Relaxed structures from a DFT study of a regular Hf-O bond near the interface of monoclinic HfO2(001) on amorphous SiO2

They can include metastable forms and reference structures, such as a clean host or a free molecule. Learned potentials proposed many of the starting structures, and made any amorphous part.

A reaction's end (H2Hf50O178Si39), relaxed in r2SCAN:
269
Lattice="11.4649 0 0 0.1224 11.5557 0 0 0 26.6217" pbc="T T T"
O 0.534 4.082 0.048
O 10.489 1.838 0.1
O 2.879 8.643 0.088
O 7.936 8.843 0.113
O 3.446 11.32 0.085
O 1.168 6.734 0.198
O 6.145 4.163 0.296
O 2.775 2.295 0.507
O 9.649 5.296 0.535
O 0.586 9.312 0.508
O 7.449 0.254 0.619
Hf 5.674 11.406 0.688
O 5.456 7.013 0.754
Hf 3.546 6.782 0.952
Hf 9.994 9.02 0.975
Hf 0.777 2.235 1.219
Hf 7.754 4.495 1.235
Hf 9.12 0.79 1.399
Hf 4.723 3.193 1.382
Hf 2.405 10.1 1.547
Hf 0.134 5.585 1.582
O 3.609 4.899 1.748
Hf 6.823 7.989 1.678
O 1.189 0.315 1.771
O 8.306 2.691 1.802
O 5.854 9.729 1.887
O 10.632 7.357 1.999
O 5.472 1.449 2.358
O 10.129 10.693 2.395
O 0.914 3.774 2.541
O 7.749 6.167 2.46
O 3.291 8.357 2.564
O 10.812 1.75 2.737
O 8.615 8.671 2.721
O 6.295 4.024 2.819
O 1.681 6.277 2.817
O 3.86 10.971 2.771
O 3.545 2.856 3.23
O 10.332 5.12 3.234
O 8.141 0.562 3.282
O 1.248 9.739 3.27
O 5.889 7.582 3.496
Hf 0.214 0.006 3.652
Hf 7.143 2.299 3.685
Hf 2.621 4.621 3.697
Hf 9.496 6.974 3.709
Hf 4.837 9.353 3.746
Hf 3.975 1.056 4.027
Hf 1.775 7.935 4.128
Hf 8.668 10.305 4.095
Hf 10.86 3.356 4.154
Hf 6.32 5.689 4.172
O 1.938 0.791 4.404
O 8.855 3.043 4.501
O 4.323 5.391 4.475
O 6.655 10.034 4.452
O 11.229 7.56 4.56
O 5.867 1.317 5.031
O 10.55 10.553 5.043
O 1.312 3.637 5.099
O 8.224 5.93 5.115
O 3.651 8.249 5.158
O 11.151 1.471 5.335
O 4.373 10.727 5.345
O 6.601 3.783 5.386
O 2.065 6.079 5.415
O 8.951 8.389 5.371
O 3.597 2.045 5.907
O 1.364 8.973 5.919
O 8.281 11.3 5.926
O 10.5 4.38 5.963
O 5.959 6.589 6.054
Hf 1.593 1.737 6.286
Hf 8.48 4.057 6.348
Hf 10.852 8.619 6.34
Hf 6.281 10.96 6.295
Hf 3.929 6.355 6.379
Hf 9.906 0.418 6.707
Hf 5.32 2.75 6.718
Hf 3.109 9.651 6.743
Hf 0.778 5.06 6.787
Hf 7.703 7.346 6.788
O 2.139 11.444 7.037
O 8.97 2.237 7.128
O 4.369 4.533 7.143
O 6.714 9.122 7.095
O 11.317 6.853 7.229
O 10.882 10.276 7.641
O 6.212 1.047 7.654
O 1.657 3.35 7.712
O 8.58 5.652 7.77
O 4.007 7.952 7.769
O 0.101 1.289 7.948
O 4.782 10.518 7.93
O 7.018 3.627 7.997
O 2.447 5.916 8.045
O 9.354 8.193 8.03
O 8.828 0.083 8.517
O 4.284 2.432 8.548
O 2.009 9.295 8.506
O 11.158 4.706 8.625
O 6.67 7.034 8.684
Hf 7.913 1.875 8.904
Hf 5.667 8.805 8.943
Hf 1.089 11.109 8.874
Hf 3.328 4.211 8.984
Hf 10.235 6.513 9.065
Hf 4.704 0.594 9.284
Hf 0.163 2.891 9.373
Hf 7.102 5.208 9.442
Hf 9.381 9.833 9.35
Hf 2.502 7.551 9.458
O 2.707 0.246 9.666
O 7.394 9.536 9.719
O 9.637 2.438 9.869
O 5.099 4.892 9.873
O 0.53 7.106 9.914
O 6.593 0.837 10.249
O 11.261 10.123 10.202
O 2.027 3.172 10.306
O 8.972 5.383 10.407
O 4.436 7.731 10.4
O 0.46 0.987 10.542
O 7.335 3.291 10.54
O 5.138 10.23 10.51
O 2.838 5.6 10.646
O 9.688 7.921 10.724
O 4.318 1.6 11.078
O 2.111 8.847 11.103
O 8.967 10.957 11.131
O 11.252 3.861 11.262
Hf 2.312 1.198 11.53
O 6.728 6.114 11.515
Hf 9.216 3.625 11.596
Hf 7.059 10.456 11.597
Hf 4.721 5.911 11.66
Hf 0.117 8.26 11.701
Hf 6.131 2.189 11.792
Hf 10.748 11.536 11.829
Hf 3.856 9.461 11.9
Hf 1.556 4.584 12.034
Hf 8.434 7.033 12.356
O 7.528 8.753 12.362
O 3.028 11.137 12.362
O 4.985 3.829 12.479
O 1.452 6.88 12.556
O 10.994 9.837 12.711
O 9.636 1.655 12.797
O 7.208 0.663 12.877
O 2.527 2.872 12.855
O 3.986 7.716 13.008
O 0.699 0.66 13.138
O 7.6 3.07 13.056
O 9.349 4.937 13.1
O 5.464 10.489 13.084
O 10.491 7.07 13.158
O 3.26 5.388 13.275
Si 3.988 3.07 13.545
O 4.765 1.568 13.622
Si 8.245 1.701 13.649
Si 2.694 6.884 13.587
O 0.475 4.781 13.66
Si 10.589 5.588 13.94
Si 5.031 0.017 14.247
H 6.107 6.019 14.21
H 5.436 5.706 14.3
O 1.589 9.819 14.261
O 8.119 6.964 14.357
Si 0.84 11.296 14.459
O 3.894 3.526 15.048
O 2.263 7.393 15.066
O 3.941 10.972 15.093
O 10.794 11.058 15.052
O 8.2 1.665 15.273
O 6.142 0.221 15.39
O 10.412 5.408 15.544
Si 1.573 8.789 15.529
O 8.924 9.183 15.558
O 1.55 0.414 15.699
Si 8.241 7.707 15.765
O 11.481 8.649 15.922
Si 10.336 9.813 15.998
Si 6.889 1.366 16.234
Si 2.903 11.093 16.309
O 5.988 2.714 16.43
O 6.771 7.844 16.405
Si 4.597 3.562 16.488
O 2.401 9.582 16.691
O 4.784 5.131 16.803
O 9.067 6.964 16.98
Si 10.273 5.896 17.078
O 3.507 2.939 17.494
O 10.253 10.364 17.499
O 3.424 0.288 17.575
O 0.183 6.597 17.568
O 4.577 7.696 17.649
O 7.209 0.769 17.702
Si 6.085 8.309 17.776
Si 4.211 6.136 17.94
O 6.311 9.898 17.858
O 2.633 5.974 18.129
O 10.018 4.737 18.229
Si 3.073 1.664 18.368
O 1.498 1.668 18.693
Si 7.029 11.07 18.713
Si 1.224 6.388 18.778
Si 10.066 10.589 19.074
O 6.662 7.698 19.18
O 4.984 5.667 19.279
O 8.465 10.666 19.368
O 10.721 0.383 19.488
O 1.382 7.743 19.626
O 3.981 1.73 19.687
Si 10.718 4.409 19.69
O 0.659 5.215 19.736
Si 0.381 1.476 19.856
O 10.765 9.376 19.898
O 5.945 11.376 19.872
O 11.031 2.856 19.963
Si 6.156 6.443 20.066
O 7.4 5.467 20.333
Si 0.749 8.936 20.487
O 1.82 10.164 20.453
Si 4.825 0.791 20.686
O 9.808 4.869 20.95
O 1.185 1.034 21.218
O 5.85 1.723 21.502
O 5.486 6.838 21.499
O 3.682 0.012 21.569
Si 8.339 5.02 21.571
Si 2.197 11.267 21.596
O 5.228 4.203 21.978
O 0.567 8.492 22.04
O 7.756 3.599 22.156
Si 6.252 3.008 22.371
Si 5.038 5.705 22.569
O 8.301 6.19 22.717
O 1.712 10.626 23.029
O 3.543 5.835 23.102
Si 0.749 9.339 23.406
O 6.056 2.478 23.899
O 5.998 5.817 23.868
O 10.772 9.806 23.946
Si 7.387 6.597 24.012
O 10.122 0.696 24.325
O 7.103 8.16 24.268
O 11.238 2.98 24.41
O 1.699 4.689 24.352
O 8.274 10.405 24.496
O 3.526 1.428 24.582
Si 3.212 5.178 24.557
O 1.338 8.407 24.588
O 10.695 5.493 24.756
Si 9.803 10.76 24.798
Si 4.803 2.43 24.898
O 4.129 3.888 24.928
Si 0.327 4.356 25.06
Si 11.088 1.606 25.201
O 8.132 6.019 25.338
Si 7.266 9.413 25.3
O 1.121 1.059 25.663
O 3.447 6.223 25.708
O 5.934 10.2 25.719
Si 9.682 6.211 25.784
Si 2.755 1.089 25.972
O 10.134 7.723 26.001
Si 1.379 8.217 26.188
O 5.213 1.829 26.367
O 9.972 10.764 26.417

A reaction's end (H2Hf50O178Si39), relaxed in r2SCAN:
269
Lattice="11.4649 0 0 0.1224 11.5557 0 0 0 26.6217" pbc="T T T"
O 10.498 1.831 0.106
O 0.542 4.074 0.054
O 2.888 8.636 0.094
O 7.945 8.835 0.119
O 3.455 11.313 0.091
O 1.177 6.726 0.204
O 6.155 4.156 0.304
O 2.785 2.288 0.514
O 9.657 5.29 0.54
O 0.595 9.305 0.514
O 7.458 0.247 0.626
Hf 5.683 11.399 0.695
O 5.465 7.006 0.76
Hf 3.554 6.774 0.957
Hf 10.003 9.012 0.982
Hf 0.786 2.228 1.226
Hf 7.764 4.487 1.242
Hf 9.129 0.782 1.405
Hf 4.732 3.186 1.389
Hf 0.143 5.578 1.588
Hf 2.414 10.092 1.553
Hf 6.831 7.982 1.684
O 1.198 0.308 1.777
O 8.315 2.683 1.809
O 3.618 4.892 1.755
O 5.864 9.722 1.894
O 10.641 7.35 2.006
O 5.481 1.442 2.365
O 10.139 10.685 2.402
O 0.923 3.767 2.547
O 7.758 6.159 2.467
O 3.3 8.35 2.571
O 10.822 1.742 2.744
O 8.623 8.664 2.728
O 6.304 4.017 2.826
O 1.69 6.269 2.824
O 3.869 10.963 2.778
O 3.554 2.849 3.236
O 10.341 5.113 3.24
O 8.151 0.555 3.289
O 1.258 9.732 3.277
O 5.898 7.575 3.503
Hf 7.153 2.291 3.692
Hf 2.63 4.613 3.704
Hf 9.505 6.966 3.716
Hf 0.345 11.554 3.659
Hf 4.846 9.346 3.753
Hf 3.984 1.049 4.034
Hf 1.784 7.928 4.134
Hf 8.678 10.297 4.101
Hf 10.869 3.349 4.161
Hf 6.329 5.682 4.179
O 1.947 0.783 4.411
O 8.864 3.036 4.508
O 4.332 5.384 4.481
O 6.664 10.027 4.459
O 11.239 7.553 4.567
O 5.876 1.31 5.038
O 10.559 10.546 5.049
O 1.322 3.63 5.106
O 8.233 5.923 5.122
O 3.66 8.242 5.165
O 11.16 1.464 5.342
O 6.61 3.776 5.393
O 2.074 6.072 5.423
O 8.96 8.381 5.378
O 4.382 10.72 5.352
O 3.606 2.038 5.913
O 1.374 8.965 5.926
O 8.29 11.292 5.933
O 10.509 4.373 5.969
O 5.968 6.582 6.061
Hf 1.602 1.73 6.293
Hf 10.862 8.611 6.347
Hf 6.29 10.953 6.302
Hf 8.49 4.05 6.355
Hf 3.938 6.348 6.386
Hf 9.916 0.411 6.714
Hf 5.329 2.742 6.725
Hf 0.787 5.053 6.794
Hf 7.712 7.338 6.795
Hf 3.118 9.644 6.75
O 2.148 11.437 7.043
O 8.979 2.229 7.134
O 6.724 9.114 7.102
O 4.378 4.526 7.15
O 11.326 6.846 7.236
O 10.891 10.268 7.648
O 6.221 1.039 7.661
O 1.666 3.342 7.719
O 8.589 5.645 7.777
O 4.016 7.945 7.775
O 4.791 10.51 7.937
O 0.11 1.282 7.955
O 7.027 3.619 8.004
O 9.363 8.186 8.037
O 2.456 5.908 8.053
O 8.837 0.076 8.524
O 2.018 9.287 8.513
O 4.293 2.425 8.554
O 11.167 4.699 8.631
O 6.679 7.026 8.691
Hf 7.922 1.867 8.911
Hf 1.098 11.102 8.881
Hf 3.337 4.203 8.992
Hf 5.676 8.797 8.95
Hf 10.244 6.505 9.072
Hf 4.714 0.586 9.291
Hf 0.172 2.884 9.38
Hf 7.111 5.201 9.449
Hf 9.39 9.826 9.357
Hf 2.511 7.543 9.465
O 2.716 0.239 9.673
O 7.403 9.529 9.726
O 9.646 2.431 9.875
O 5.108 4.884 9.881
O 0.539 7.098 9.921
O 11.27 10.115 10.209
O 6.602 0.83 10.256
O 2.036 3.165 10.313
O 8.981 5.375 10.414
O 4.445 7.724 10.407
O 0.469 0.979 10.549
O 7.344 3.283 10.547
O 5.147 10.223 10.517
O 2.847 5.593 10.653
O 9.697 7.914 10.73
O 4.327 1.593 11.085
O 2.12 8.839 11.11
O 8.976 10.948 11.139
O 11.261 3.853 11.269
Hf 2.321 1.191 11.536
O 6.737 6.105 11.521
Hf 9.225 3.616 11.603
Hf 7.069 10.448 11.605
Hf 4.73 5.904 11.668
Hf 0.126 8.252 11.708
Hf 6.14 2.181 11.799
Hf 10.758 11.528 11.837
Hf 3.865 9.453 11.907
Hf 1.565 4.576 12.041
Hf 8.443 7.025 12.362
O 7.535 8.744 12.368
O 3.037 11.13 12.369
O 4.994 3.822 12.487
O 1.461 6.872 12.563
O 11.004 9.829 12.718
O 9.645 1.648 12.804
O 7.217 0.655 12.885
O 2.536 2.864 12.861
O 3.994 7.708 13.015
O 0.708 0.653 13.146
O 7.609 3.062 13.063
O 9.358 4.929 13.106
O 5.473 10.481 13.092
O 10.5 7.063 13.166
O 3.268 5.38 13.284
O 4.776 1.562 13.628
Si 3.997 3.062 13.552
Si 2.702 6.876 13.595
Si 8.254 1.693 13.656
O 0.484 4.773 13.667
Si 10.598 5.581 13.947
H 6.112 6.024 14.208
Si 5.04 0.01 14.253
H 5.443 5.707 14.299
O 1.598 9.813 14.27
O 8.125 6.952 14.362
Si 0.848 11.289 14.467
O 3.899 3.514 15.056
O 2.272 7.386 15.074
O 3.947 10.97 15.099
O 10.802 11.051 15.058
O 8.208 1.658 15.28
O 6.151 0.213 15.397
Si 1.583 8.783 15.538
O 10.421 5.4 15.551
O 8.935 9.171 15.559
O 1.556 0.407 15.709
Si 8.249 7.697 15.769
O 11.491 8.643 15.933
Si 10.343 9.805 16.003
Si 6.897 1.359 16.241
Si 2.912 11.088 16.317
O 5.996 2.707 16.437
O 6.779 7.838 16.409
Si 4.605 3.555 16.495
O 2.413 9.576 16.698
O 4.792 5.125 16.804
O 9.073 6.954 16.985
Si 10.28 5.887 17.084
O 3.518 2.936 17.505
O 10.253 10.356 17.504
O 3.433 0.284 17.582
O 0.189 6.589 17.575
O 7.217 0.763 17.709
O 4.585 7.689 17.654
Si 6.094 8.302 17.781
Si 4.219 6.13 17.943
O 6.321 9.89 17.865
O 2.64 5.968 18.132
O 10.026 4.727 18.234
Si 3.082 1.659 18.377
O 1.506 1.664 18.7
Si 7.037 11.063 18.721
Si 1.232 6.378 18.784
Si 10.072 10.581 19.079
O 6.671 7.688 19.184
O 4.992 5.657 19.281
O 8.472 10.66 19.378
O 10.731 0.373 19.491
O 1.389 7.733 19.634
O 3.988 1.723 19.696
Si 10.726 4.399 19.695
O 0.668 5.203 19.74
Si 0.389 1.468 19.862
O 10.772 9.367 19.901
O 5.952 11.368 19.878
O 11.037 2.847 19.97
Si 6.163 6.433 20.069
O 7.407 5.456 20.337
Si 0.756 8.927 20.493
O 1.827 10.154 20.459
Si 4.833 0.783 20.693
O 9.817 4.863 20.954
O 1.192 1.025 21.223
O 5.859 1.714 21.51
O 5.492 6.828 21.502
O 3.689 0.003 21.575
Si 8.347 5.012 21.575
Si 2.204 11.257 21.602
O 5.236 4.194 21.985
O 0.572 8.485 22.046
O 7.765 3.591 22.161
Si 6.261 2.999 22.378
Si 5.046 5.697 22.573
O 8.308 6.183 22.72
O 1.719 10.617 23.035
O 3.552 5.826 23.108
Si 0.756 9.331 23.412
O 6.066 2.471 23.906
O 6.007 5.811 23.872
Si 7.396 6.59 24.016
O 10.779 9.798 23.953
O 10.131 0.689 24.331
O 7.112 8.154 24.273
O 11.245 2.973 24.417
O 1.709 4.679 24.359
O 8.282 10.399 24.503
O 3.536 1.421 24.589
Si 3.221 5.17 24.563
O 1.346 8.399 24.595
O 10.706 5.487 24.762
Si 9.811 10.753 24.805
Si 4.813 2.423 24.904
O 4.14 3.881 24.935
Si 0.336 4.349 25.067
Si 11.097 1.599 25.207
O 8.142 6.012 25.34
Si 7.275 9.405 25.306
O 1.131 1.052 25.669
O 3.456 6.216 25.714
O 5.943 10.192 25.726
Si 9.692 6.204 25.79
Si 2.764 1.082 25.978
O 10.143 7.716 26.007
Si 1.388 8.21 26.194
O 5.222 1.822 26.374
O 9.98 10.757 26.424

A reaction's end (H2Hf50O178Si39), relaxed in r2SCAN:
269
Lattice="11.4649 0 0 0.1224 11.5557 0 0 0 26.6217" pbc="T T T"
O 0.54 4.09 0.047
O 10.484 1.857 0.11
O 2.876 8.65 0.092
O 7.933 8.842 0.107
O 3.436 11.324 0.083
O 1.173 6.736 0.204
O 6.144 4.163 0.294
O 2.768 2.299 0.505
O 9.644 5.3 0.526
O 0.579 9.317 0.516
O 7.442 0.262 0.623
O 5.454 7.016 0.744
Hf 5.67 11.409 0.681
Hf 3.543 6.783 0.937
Hf 9.987 9.024 0.979
Hf 0.773 2.237 1.224
Hf 7.752 4.496 1.232
Hf 9.116 0.793 1.406
Hf 4.717 3.196 1.38
Hf 0.126 5.586 1.581
Hf 2.399 10.105 1.551
O 3.6 4.903 1.74
Hf 6.814 7.995 1.672
O 1.181 0.32 1.775
O 8.302 2.695 1.808
O 5.843 9.734 1.882
O 10.623 7.359 1.996
O 5.463 1.451 2.359
O 10.123 10.694 2.406
O 0.902 3.777 2.542
O 7.74 6.17 2.451
O 3.281 8.357 2.562
O 10.805 1.75 2.746
O 8.605 8.677 2.719
O 6.287 4.025 2.815
O 1.666 6.277 2.818
O 3.849 10.973 2.774
O 3.533 2.859 3.224
O 10.319 5.12 3.231
O 8.132 0.564 3.286
O 1.242 9.744 3.275
O 5.882 7.587 3.488
Hf 0.204 0.008 3.661
Hf 7.133 2.3 3.684
Hf 2.609 4.624 3.692
Hf 9.486 6.976 3.706
Hf 4.828 9.357 3.744
Hf 3.962 1.061 4.027
Hf 1.764 7.937 4.124
Hf 8.661 10.307 4.1
Hf 10.847 3.358 4.156
Hf 6.31 5.693 4.161
O 1.927 0.797 4.407
O 8.845 3.034 4.51
O 4.312 5.395 4.462
O 6.646 10.042 4.452
O 11.217 7.568 4.556
O 5.857 1.32 5.034
O 1.3 3.64 5.098
O 8.212 5.932 5.105
O 3.637 8.256 5.149
O 10.541 10.557 5.052
O 4.361 10.733 5.344
O 11.141 1.474 5.352
O 6.59 3.785 5.386
O 2.054 6.079 5.407
O 8.939 8.395 5.364
O 3.586 2.046 5.904
O 1.352 8.971 5.922
O 8.273 11.306 5.938
O 10.485 4.382 5.96
O 5.943 6.597 6.032
Hf 1.583 1.743 6.294
Hf 10.838 8.624 6.339
Hf 6.268 10.97 6.295
Hf 8.467 4.054 6.35
Hf 3.919 6.355 6.365
Hf 9.893 0.426 6.725
Hf 5.312 2.747 6.719
Hf 3.093 9.662 6.735
Hf 0.766 5.057 6.779
Hf 7.687 7.348 6.772
O 2.109 11.45 7.039
O 4.35 4.528 7.128
O 6.707 9.132 7.089
O 8.969 2.247 7.154
O 11.305 6.85 7.213
O 10.87 10.282 7.65
O 6.204 1.048 7.663
O 1.644 3.35 7.712
O 3.985 7.959 7.744
O 8.563 5.656 7.753
O 4.768 10.521 7.928
O 0.08 1.307 7.981
O 7.003 3.621 8.004
O 2.435 5.913 8.026
O 9.342 8.194 8.023
O 4.258 2.422 8.538
O 2 9.311 8.508
O 8.834 0.1 8.555
O 11.147 4.696 8.622
O 6.633 7.027 8.629
Hf 7.91 1.895 8.936
Hf 5.658 8.805 8.925
Hf 1.069 11.12 8.887
Hf 3.296 4.194 8.959
Hf 10.216 6.505 9.045
Hf 4.705 0.594 9.288
Hf 0.112 2.895 9.41
Hf 7.081 5.221 9.432
Hf 2.483 7.555 9.414
Hf 9.375 9.827 9.361
O 2.693 0.26 9.659
O 7.389 9.499 9.726
O 5.065 4.87 9.832
O 9.601 2.504 9.93
O 0.522 7.077 9.888
O 11.267 10.087 10.21
O 6.602 0.837 10.252
O 1.984 3.169 10.316
O 8.975 5.39 10.362
O 4.39 7.741 10.355
O 5.135 10.221 10.504
O 0.427 0.969 10.578
O 7.308 3.321 10.582
O 2.807 5.601 10.627
O 9.683 7.896 10.726
O 4.321 1.595 11.077
O 2.085 8.79 11.107
O 8.973 10.878 11.162
O 11.226 3.947 11.345
O 6.64 6.26 11.346
Hf 2.305 1.187 11.528
Hf 4.693 5.924 11.581
Hf 7.05 10.396 11.619
Hf 9.184 3.7 11.681
Hf 0.134 8.154 11.684
Hf 6.142 2.159 11.808
Hf 3.844 9.44 11.879
Hf 10.765 11.425 11.876
Hf 1.587 4.566 12.029
Hf 8.4 6.975 12.285
O 3.004 11.109 12.325
O 7.468 8.713 12.42
O 5.048 3.836 12.489
H 8.199 5.087 12.506
O 1.452 6.865 12.647
O 10.986 9.677 12.732
O 9.642 1.483 12.81
O 2.578 2.86 12.825
O 7.186 0.586 12.892
O 10.435 6.563 12.989
O 4.012 7.71 12.994
O 7.637 2.969 13.104
O 5.42 10.465 13.087
O 0.711 0.597 13.166
O 3.339 5.386 13.247
Si 4.026 3.082 13.535
O 4.799 1.569 13.612
Si 2.751 6.861 13.612
Si 8.272 1.571 13.656
O 9.749 4.133 13.81
O 0.761 4.685 13.808
Si 10.831 5.38 14.098
Si 5.027 0.013 14.241
H 8.878 4.308 14.196
O 8.186 6.786 14.337
O 1.63 9.801 14.29
Si 0.855 11.26 14.5
O 3.901 3.491 15.049
O 10.797 10.975 15.038
O 2.36 7.375 15.101
O 3.901 11.039 15.08
O 8.218 1.571 15.286
O 6.125 0.183 15.405
Si 1.641 8.762 15.55
O 8.989 9.038 15.506
O 10.754 5.562 15.69
Si 8.266 7.581 15.724
O 1.509 0.382 15.771
O 11.546 8.584 15.924
Si 10.366 9.717 15.979
Si 6.896 1.318 16.242
Si 2.909 11.096 16.336
O 6.022 2.694 16.414
O 6.795 7.796 16.351
Si 4.628 3.546 16.477
O 2.454 9.568 16.713
O 4.794 5.125 16.765
O 9.036 6.845 16.984
Si 10.356 5.949 17.202
O 3.563 2.935 17.515
O 10.245 10.28 17.475
O 3.453 0.282 17.593
O 4.616 7.672 17.638
O 7.214 0.733 17.715
Si 6.14 8.254 17.744
O 0.131 6.764 17.84
Si 4.223 6.117 17.918
O 6.394 9.838 17.863
O 2.635 5.987 18.118
O 10.119 4.717 18.271
Si 3.128 1.661 18.39
O 1.556 1.688 18.723
Si 7.08 11.023 18.726
Si 1.286 6.393 18.901
O 6.72 7.613 19.134
Si 10.127 10.544 19.051
O 5.001 5.617 19.246
O 10.802 0.338 19.439
O 8.529 10.647 19.378
O 4.052 1.705 19.696
Si 10.788 4.378 19.742
O 0.746 5.16 19.802
O 1.538 7.695 19.802
Si 0.428 1.449 19.864
O 10.859 9.334 19.856
O 5.989 11.318 19.886
O 11.056 2.815 20
Si 6.187 6.378 20.032
O 7.427 5.399 20.321
Si 0.817 8.929 20.531
O 1.882 10.158 20.491
Si 4.888 0.759 20.697
O 9.851 4.853 20.978
O 1.221 1.017 21.234
O 5.928 1.691 21.498
O 5.511 6.792 21.459
O 3.735 0.013 21.597
Si 8.368 4.999 21.576
Si 2.25 11.266 21.629
O 5.254 4.168 21.972
O 0.553 8.534 22.08
O 7.79 3.587 22.189
Si 6.286 2.983 22.378
Si 5.058 5.677 22.545
O 8.31 6.195 22.695
O 3.562 5.813 23.078
O 1.756 10.638 23.064
Si 0.766 9.372 23.44
O 6.012 5.812 23.846
O 6.058 2.456 23.901
Si 7.395 6.601 23.992
O 10.799 9.855 23.985
O 10.09 0.729 24.343
O 1.709 4.693 24.345
O 7.104 8.162 24.254
O 11.238 2.995 24.411
Si 3.224 5.18 24.542
O 8.278 10.404 24.497
O 3.517 1.432 24.581
O 1.341 8.412 24.603
O 10.711 5.51 24.755
Si 9.796 10.786 24.818
Si 4.8 2.427 24.895
O 4.139 3.89 24.922
Si 0.337 4.369 25.06
Si 11.077 1.627 25.208
O 8.141 6.025 25.316
Si 7.265 9.411 25.293
O 1.109 1.065 25.663
O 3.453 6.233 25.689
O 5.934 10.201 25.712
Si 9.686 6.22 25.778
Si 2.744 1.093 25.97
O 10.136 7.732 26.002
Si 1.375 8.222 26.2
O 5.206 1.83 26.367
O 9.96 10.784 26.436
